Relaxed structures: P63/mmc BN(0001) on I4/mmm Ca2ZnN2(001)

12 cells of BN(0001) on 5 of Ca2ZnN2(001), with [11-20] along [1-10]; the film is strained by +0.7% and −3.1% in the plane and −0.4% along its normal. The learned potential PET-MAD placed the film on the substrate, for up to three pairs of terminations. DFT then relaxed up to 6 Å on each side of the interface, with the rest of the substrate held and the rest of the film rigid, and the same atoms of each slab alone.

The interface (72 B, 40 Ca, 112 N and 20 Zn atoms), relaxed in r2SCAN+rVV10:
244
Lattice="3.5633 3.5633 0 -10.6898 7.1265 0 0 0 56" pbc="T T F"
Ca 0.001 0.002 6.606
Ca -3.562 3.565 6.606
Ca 0.001 3.565 6.606
Ca -7.125 7.128 6.606
Ca -3.562 7.128 6.606
N -1.783 1.784 6.848
N 1.78 1.784 6.848
N -5.347 5.347 6.848
N -1.783 5.347 6.848
N -5.347 8.911 6.848
Zn -1.78 1.784 8.675
Zn 1.783 1.784 8.675
Zn -5.344 5.347 8.675
Zn -1.78 5.347 8.675
Zn -5.344 8.91 8.675
N -1.779 1.78 10.494
N -5.343 5.343 10.494
N -1.779 5.343 10.494
N -8.906 8.906 10.494
N -5.343 8.906 10.494
Ca -3.563 3.562 10.697
Ca 0 3.562 10.697
Ca 3.564 3.562 10.697
Ca -7.126 7.126 10.697
Ca -3.563 7.126 10.697
Ca -1.782 1.782 12.864
Ca 1.782 1.782 12.864
Ca -5.345 5.345 12.864
Ca -1.782 5.345 12.864
Ca -5.345 8.908 12.864
N 0 0 13.076
N -3.563 3.563 13.076
N 0 3.563 13.076
N -7.127 7.127 13.076
N -3.563 7.127 13.076
Zn 0 0 14.903
Zn -3.563 3.563 14.903
Zn 0 3.563 14.903
Zn -7.127 7.127 14.903
Zn -3.563 7.127 14.903
N 0 0 16.729
N -3.563 3.563 16.729
N 0 3.563 16.729
N -7.127 7.127 16.729
N -3.563 7.127 16.729
Ca -1.782 1.782 16.942
Ca 1.782 1.782 16.942
Ca -5.345 5.345 16.942
Ca -1.782 5.345 16.942
Ca -5.345 8.908 16.942
Ca 0 0 19.129
Ca -3.563 3.563 19.129
Ca 0 3.563 19.129
Ca -7.127 7.127 19.129
Ca -3.563 7.127 19.129
N -1.782 1.782 19.341
N 1.782 1.782 19.341
N -5.345 5.345 19.341
N -1.782 5.345 19.341
N -5.345 8.908 19.341
Zn -1.782 1.782 21.168
Zn 1.782 1.782 21.168
Zn -5.345 5.345 21.168
Zn -1.782 5.345 21.168
Zn -5.345 8.908 21.168
N -1.782 1.782 22.994
N 1.782 1.782 22.994
N -5.345 5.345 22.994
N -1.782 5.345 22.994
N -5.345 8.908 22.994
Ca 0 0 23.206
Ca -3.563 3.563 23.206
Ca 0 3.563 23.206
Ca -7.127 7.127 23.206
Ca -3.563 7.127 23.206
Ca -1.784 1.782 25.382
Ca 1.779 1.782 25.384
Ca -5.348 5.346 25.381
Ca -1.784 5.346 25.379
Ca -5.348 8.908 25.384
N -3.565 3.563 25.577
N -0.001 3.563 25.604
N 3.561 3.563 25.612
N -7.129 7.127 25.61
N -3.565 7.127 25.602
Zn -3.576 3.571 27.395
Zn -0.001 3.56 27.426
Zn 3.561 3.561 27.438
Zn -7.139 7.135 27.436
Zn -3.577 7.136 27.424
N -3.577 3.569 29.214
N -0.01 3.566 29.256
N 3.555 3.567 29.27
N -7.14 7.136 29.267
N -3.578 7.135 29.253
Ca -1.787 1.78 29.446
Ca -1.786 5.343 29.428
Ca -5.36 5.352 29.441
Ca 1.775 1.782 29.487
Ca -5.354 8.911 29.482
B -4.056 4.026 32.219
N -2.67 4.428 32.265
N -5.068 5.037 32.344
N -0.896 6.202 32.261
N -2.063 2.033 32.403
B -1.665 3.426 32.388
B 0.108 5.199 32.386
B -2.277 5.81 32.375
N -0.3 3.834 32.572
B -6.438 4.62 32.578
B -4.65 6.407 32.58
N -3.27 6.803 32.553
B -1.082 1.052 32.749
B 0.688 2.844 32.806
N 0.286 1.466 32.927
N 2.067 3.247 32.925
N -7.422 5.61 32.86
B -7.021 6.991 32.944
N -5.64 7.391 32.862
B -5.235 8.767 32.992
B -9.405 7.591 33.079
N -8.021 7.991 33.109
B -7.621 9.374 33.079
N -6.237 9.77 33.13
N -3.936 3.874 35.662
B -2.554 4.273 35.691
N -2.154 5.655 35.666
B -0.773 6.055 35.691
N -1.554 3.273 35.811
B -4.934 4.872 35.827
N 0.228 5.056 35.812
B -3.153 6.653 35.824
B -1.961 1.899 35.937
B -0.179 3.681 35.934
N -6.31 4.466 35.931
N -4.529 6.248 35.93
N -0.972 0.911 36.183
N 0.809 2.692 36.18
B -7.301 5.458 36.151
B -5.521 7.24 36.151
B 0.407 1.313 36.257
B 2.188 3.096 36.256
N -6.897 6.835 36.252
B -7.899 7.838 36.338
N -5.115 8.618 36.25
B -6.118 9.62 36.337
N -9.28 7.438 36.357
N -7.5 9.221 36.357
B -1.024 0.963 39.403
N 0.352 1.368 39.404
N -2.023 1.962 39.404
B 0.757 2.745 39.403
N 2.134 3.15 39.404
B -1.618 3.339 39.403
N -0.241 3.744 39.404
B -3.994 3.933 39.403
N -2.617 4.338 39.404
B -6.369 4.527 39.403
N -4.992 4.932 39.404
B 0.164 5.12 39.403
N -7.368 5.526 39.404
B -2.212 5.714 39.403
N -0.835 6.119 39.404
B -4.587 6.308 39.403
N -3.211 6.713 39.404
B -6.963 6.902 39.403
N -5.586 7.307 39.404
B -9.338 7.496 39.403
N -7.962 7.901 39.404
B -5.181 8.684 39.403
B -7.557 9.277 39.403
N -6.18 9.683 39.404
N -1.023 0.961 42.627
B 0.354 1.366 42.627
B -2.022 1.96 42.627
N 0.759 2.742 42.627
B 2.136 3.147 42.627
N -1.617 3.336 42.627
B -0.24 3.741 42.627
N -3.992 3.93 42.627
B -2.615 4.335 42.627
N -6.368 4.524 42.627
B -4.991 4.929 42.627
N 0.165 5.118 42.627
B -7.366 5.523 42.627
N -2.211 5.712 42.627
B -0.834 6.117 42.627
N -4.586 6.305 42.627
B -3.209 6.711 42.627
N -6.962 6.899 42.627
B -5.585 7.304 42.627
N -9.337 7.493 42.627
B -7.96 7.898 42.627
N -5.18 8.681 42.627
N -7.555 9.275 42.627
B -6.179 9.68 42.627
B -1.041 0.97 45.946
N 0.336 1.376 45.947
N -2.039 1.97 45.947
B 0.741 2.752 45.946
N 2.118 3.157 45.947
B -1.635 3.346 45.946
N -0.258 3.751 45.947
B -4.01 3.94 45.946
N -2.633 4.345 45.947
B -6.386 4.534 45.946
N -5.009 4.939 45.947
B 0.147 5.128 45.946
N -7.384 5.533 45.947
B -2.228 5.721 45.946
N -0.852 6.127 45.947
B -4.604 6.315 45.946
N -3.227 6.721 45.947
B -6.979 6.909 45.946
N -5.603 7.314 45.947
B -9.355 7.503 45.946
N -7.978 7.908 45.947
B -5.198 8.691 45.946
B -7.573 9.285 45.946
N -6.197 9.69 45.947
N -1 0.947 49.259
B 0.377 1.352 49.26
B -1.999 1.945 49.26
N 0.782 2.728 49.259
B 2.159 3.133 49.26
N -1.594 3.322 49.259
B -0.217 3.727 49.26
N -3.969 3.916 49.259
B -2.592 4.321 49.26
N -6.345 4.51 49.259
B -4.968 4.915 49.26
N 0.188 5.104 49.259
B -7.343 5.509 49.26
N -2.188 5.698 49.259
B -0.811 6.103 49.26
N -4.563 6.291 49.259
B -3.186 6.697 49.26
N -6.939 6.885 49.259
B -5.562 7.29 49.26
N -9.314 7.479 49.259
B -7.937 7.884 49.26
N -5.157 8.667 49.259
N -7.533 9.261 49.259
B -6.156 9.666 49.26

The strained slab of P63/mmc BN(0001) alone (72 B and 72 N atoms), relaxed in r2SCAN+rVV10:
144
Lattice="3.5633 3.5633 0 -10.6898 7.1265 0 0 0 30.72" pbc="T T F"
B -3.88 3.797 6.782
N -2.492 4.191 6.757
B -2.099 5.579 6.782
N -0.711 5.972 6.757
N -4.886 4.803 6.908
N -3.105 6.585 6.908
B -1.493 3.191 6.958
B 0.289 4.972 6.958
N -1.895 1.811 7.089
N -0.113 3.593 7.089
B -6.261 4.397 7.069
B -4.479 6.178 7.069
B -0.916 0.832 7.432
B 0.866 2.613 7.432
N -7.243 5.378 7.403
N -5.462 7.16 7.403
B -6.839 6.755 7.545
B -5.057 8.537 7.545
N 0.459 1.238 7.592
N 2.241 3.02 7.592
B -9.226 7.361 7.733
B -7.444 9.142 7.733
N -7.838 7.754 7.755
N -6.056 9.536 7.755
N -3.968 3.894 10.277
B -2.584 4.292 10.287
N -2.186 5.676 10.277
B -0.803 6.074 10.287
N -1.581 3.289 10.384
N 0.201 5.071 10.384
B -1.988 1.914 10.517
B -0.206 3.696 10.517
B -4.963 4.888 10.495
B -3.181 6.67 10.495
N -6.337 4.481 10.626
N -4.555 6.263 10.626
N -1.001 0.928 10.791
N 0.78 2.71 10.791
B 0.378 1.331 10.888
B 2.159 3.112 10.888
B -7.327 5.471 10.873
B -5.545 7.253 10.873
N -6.923 6.849 10.981
N -9.312 7.457 11.035
B -7.928 7.854 11.037
N -5.142 8.631 10.981
N -7.53 9.239 11.035
B -6.146 9.636 11.037
B -1.007 0.936 14.14
N 0.37 1.341 14.141
N -2.006 1.935 14.141
B 0.775 2.718 14.14
N 2.151 3.123 14.141
B -1.601 3.312 14.14
N -0.224 3.717 14.141
B -3.976 3.906 14.14
N -2.599 4.311 14.141
B -6.352 4.5 14.14
N -4.975 4.905 14.141
B 0.181 5.093 14.14
N -7.351 5.499 14.141
B -2.195 5.687 14.14
N -0.818 6.093 14.141
B -4.57 6.281 14.14
N -3.193 6.686 14.141
B -6.946 6.875 14.14
N -5.569 7.28 14.141
B -9.321 7.469 14.14
N -7.944 7.874 14.141
B -5.164 8.657 14.14
B -7.54 9.251 14.14
N -6.163 9.656 14.141
N -1.005 0.934 17.365
B 0.371 1.339 17.364
B -2.004 1.933 17.364
N 0.776 2.715 17.365
B 2.153 3.12 17.364
N -1.599 3.309 17.365
B -0.223 3.714 17.364
N -3.975 3.903 17.365
B -2.598 4.308 17.364
N -6.35 4.497 17.365
B -4.974 4.902 17.364
N 0.182 5.091 17.365
B -7.349 5.496 17.364
N -2.193 5.685 17.365
B -0.817 6.09 17.364
N -4.569 6.279 17.365
B -3.192 6.684 17.364
N -6.944 6.872 17.365
B -5.567 7.277 17.364
N -9.32 7.466 17.365
B -7.943 7.871 17.364
N -5.163 8.654 17.365
N -7.538 9.248 17.365
B -6.161 9.653 17.364
B -1.023 0.943 20.683
N 0.353 1.349 20.684
N -2.022 1.943 20.684
B 0.758 2.725 20.683
N 2.135 3.13 20.684
B -1.617 3.319 20.683
N -0.241 3.724 20.684
B -3.993 3.913 20.683
N -2.616 4.318 20.684
B -6.368 4.507 20.683
N -4.992 4.912 20.684
B 0.165 5.101 20.683
N -7.367 5.506 20.684
B -2.211 5.695 20.683
N -0.834 6.1 20.684
B -4.587 6.288 20.683
N -3.21 6.694 20.684
B -6.962 6.882 20.683
N -5.585 7.287 20.684
B -9.338 7.476 20.683
N -7.961 7.881 20.684
B -5.18 8.664 20.683
B -7.556 9.258 20.683
N -6.179 9.663 20.684
N -0.983 0.92 23.996
B 0.394 1.325 23.998
B -1.981 1.919 23.998
N 0.799 2.701 23.996
B 2.176 3.106 23.998
N -1.576 3.295 23.996
B -0.2 3.7 23.998
N -3.952 3.889 23.996
B -2.575 4.294 23.998
N -6.328 4.483 23.996
B -4.951 4.888 23.998
N 0.205 5.077 23.996
B -7.326 5.482 23.998
N -2.17 5.671 23.996
B -0.794 6.076 23.998
N -4.546 6.264 23.996
B -3.169 6.67 23.998
N -6.921 6.858 23.996
B -5.545 7.263 23.998
N -9.297 7.452 23.996
B -7.92 7.857 23.998
N -5.14 8.64 23.996
N -7.515 9.234 23.996
B -6.138 9.639 23.998
